Relaxed point defects in CaMgZr2N4 (R3m)

Each is one defect in a periodic cell, named by the atoms that it adds and removes. Nearby atoms may have rearranged, and its site needn't be the most stable one. Unless it was free, the lattice is the bulk crystal's, which may come from another functional.

One N vacancy (Ca12Mg12N47Zr24), relaxed in r2SCAN:
95
Lattice="9.9007 5.7162 0 0 -11.4324 0 3.3002 -15.2432 -11.0734" pbc="T T T"
N 4.951 -23.816 -11.07
N 3.301 -20.96 -11.072
N 6.6 -20.965 -11.061
N 9.9 -20.959 -11.072
N 4.945 -18.102 -11.06
N 8.253 -18.101 -11.061
N 11.545 -18.106 -11.069
N 3.302 -15.247 -11.067
N 9.897 -15.247 -11.068
N 8.249 -12.385 -11.067
N 11.555 -12.388 -11.07
Zr 4.962 -20.002 -9.755
Zr 8.235 -19.998 -9.753
Zr 6.598 -17.163 -9.751
Zr 3.304 -22.863 -9.73
Zr 3.302 -17.149 -9.738
Zr 9.895 -17.149 -9.74
Zr 4.949 -14.297 -9.73
Zr 8.252 -14.295 -9.733
Zr 11.556 -14.291 -9.732
Zr 6.602 -11.428 -9.739
Zr 9.897 -11.429 -9.73
Zr 11.546 -8.573 -9.732
N 4.949 -21.918 -8.629
N 3.297 -19.054 -8.622
N 6.599 -19.052 -8.638
N 9.905 -19.055 -8.622
N 4.951 -16.192 -8.631
N 8.25 -16.191 -8.629
N 11.555 -16.197 -8.632
N 3.301 -13.336 -8.634
N 6.6 -13.341 -8.622
N 9.904 -13.336 -8.635
N 8.256 -10.481 -8.633
N 11.547 -10.479 -8.629
Ca 4.942 -18.12 -6.901
Ca 3.299 -15.244 -6.862
Ca 6.613 -15.231 -6.902
Ca 9.901 -15.243 -6.878
Ca 4.971 -12.382 -6.898
Ca 8.254 -12.383 -6.878
Ca 11.558 -12.403 -6.899
Ca 3.303 -9.531 -6.881
Ca 6.6 -9.527 -6.881
Ca 9.885 -9.51 -6.902
Ca 8.246 -6.665 -6.881
Ca 11.53 -6.665 -6.899
N 3.301 -17.123 -5.397
N 1.672 -14.3 -5.396
N 4.929 -14.301 -5.394
N 8.263 -14.28 -5.427
N 3.3 -11.474 -5.421
N 6.615 -11.426 -5.429
N 9.937 -11.412 -5.422
N 1.653 -8.587 -5.427
N 4.95 -8.587 -5.429
N 8.239 -8.564 -5.428
N 6.563 -5.696 -5.423
N 9.888 -5.71 -5.428
Zr 1.544 -16.256 -4.186
Zr 3.3 -13.217 -4.185
Zr 5.055 -4.823 -4.185
Zr 6.589 -13.344 -4.093
Zr 1.641 -10.452 -4.088
Zr 4.96 -10.452 -4.087
Zr 8.222 -10.484 -4.087
Zr 3.3 -7.608 -4.093
Zr 6.619 -7.643 -4.089
Zr 9.912 -7.627 -4.093
Zr 8.279 -4.768 -4.087
Zr 9.882 -1.927 -4.088
N 1.661 -12.38 -3.094
N 4.94 -12.379 -3.095
N 3.301 -9.52 -3.087
N 6.601 -9.525 -3.07
N 9.904 -9.537 -3.096
N 1.642 -6.659 -3.096
N 4.959 -6.659 -3.095
N 8.255 -6.67 -3.087
N 6.599 -3.821 -3.096
N 9.901 -3.81 -3.07
N 8.247 -0.953 -3.086
Mg 3.299 -3.811 -1.262
Mg 3.299 -9.526 -1.108
Mg 1.649 -6.658 -1.118
Mg 4.952 -6.656 -1.118
Mg 8.252 -6.672 -1.108
Mg 6.589 -3.82 -1.118
Mg 9.901 -3.812 -1.093
Mg 1.662 -0.959 -1.117
Mg 4.936 -0.959 -1.118
Mg 8.248 -0.956 -1.108
Mg 6.602 1.905 -1.094
Mg 9.912 1.898 -1.118
N 3.299 -0.001 0.001
